Relaxed structures from a DFT study of gaseous Ta(vinyl)F4; name: tetrafluoro(vinyl)tantalum

They can include metastable forms and fragments. An ion may have rearranged or come apart. Learned potentials proposed many of the starting structures.

The neutral form of Ta(vinyl)F4 (2 C, 4 F, 3 H and 1 Ta atoms, singlet), relaxed in ωB97X-D3(BJ):
10
pbc="F F F"
Ta 0.975 0.721 -0.427
C -1.111 -1.213 0.703
C -0.934 -0.058 0.058
H -2.105 -1.587 0.94
H -0.276 -1.829 1.02
H -1.81 0.517 -0.237
F 1.654 0.22 -2.086
F 1.764 -0.792 0.374
F 1.746 1.826 0.857
F 0.097 2.195 -1.203

The cation of Ta(vinyl)F4 (2 C, 4 F, 3 H and 1 Ta atoms, charge +1, doublet), relaxed in ωB97X-D3(BJ):
10
pbc="F F F"
Ta 0.372 0.869 -1.041
C -0.14 -1.297 1.298
C -0.699 -0.186 0.845
H 0.927 -1.389 1.497
H -0.745 -2.201 1.427
H -1.712 0.197 0.985
F -0.507 -0.383 -2.034
F 1.879 0.364 -0.127
F 1.25 1.741 -2.386
F -0.626 2.285 -0.464

The anion of Ta(vinyl)F4 (2 C, 4 F, 3 H and 1 Ta atoms, charge -1, doublet), relaxed in ωB97X-D3(BJ):
10
pbc="F F F"
Ta 0.956 0.7 -0.446
C -1.184 -1.223 0.785
C -0.847 -0.112 0.065
H -2.22 -1.51 0.96
H -0.426 -1.871 1.217
H -1.687 0.475 -0.329
F 1.223 -0.019 -2.266
F 2.261 -0.557 0.164
F 1.404 1.764 1.156
F 0.521 2.354 -1.307

The neutral form of Ta(vinyl)F3 (2 C, 3 F, 3 H and 1 Ta atoms, doublet), relaxed in ωB97X-D3(BJ):
9
pbc="F F F"
Ta 1.314 -0.08 0.565
C -1.315 0.116 -0.973
C -0.754 0.175 0.241
H -2.382 0.263 -1.124
H -0.732 -0.09 -1.867
H -1.409 0.38 1.09
F 1.484 1.21 1.916
F 1.76 -0.361 -1.238
F 2.034 -1.613 1.391

The cation of Ta(vinyl)F3 (2 C, 3 F, 3 H and 1 Ta atoms, charge +1, singlet), relaxed in ωB97X-D3(BJ):
9
pbc="F F F"
Ta 1.247 -0.096 0.53
C -1.267 0.094 -0.925
C -0.777 0.072 0.328
H -2.335 0.175 -1.11
H -0.641 0.033 -1.813
H -1.446 0.136 1.186
F 1.769 1.333 1.523
F 1.918 -0.107 -1.161
F 1.532 -1.641 1.443

The anion of Ta(vinyl)F3 (2 C, 3 F, 3 H and 1 Ta atoms, charge -1, singlet), relaxed in ωB97X-D3(BJ):
9
pbc="F F F"
Ta 1.326 -0.161 0.576
C -1.336 0.219 -1.016
C -0.811 0.191 0.217
H -2.364 0.531 -1.223
H -0.756 -0.09 -1.883
H -1.478 0.516 1.021
F 1.164 0.972 2.115
F 1.439 -1.03 -1.127
F 2.815 -1.148 1.32
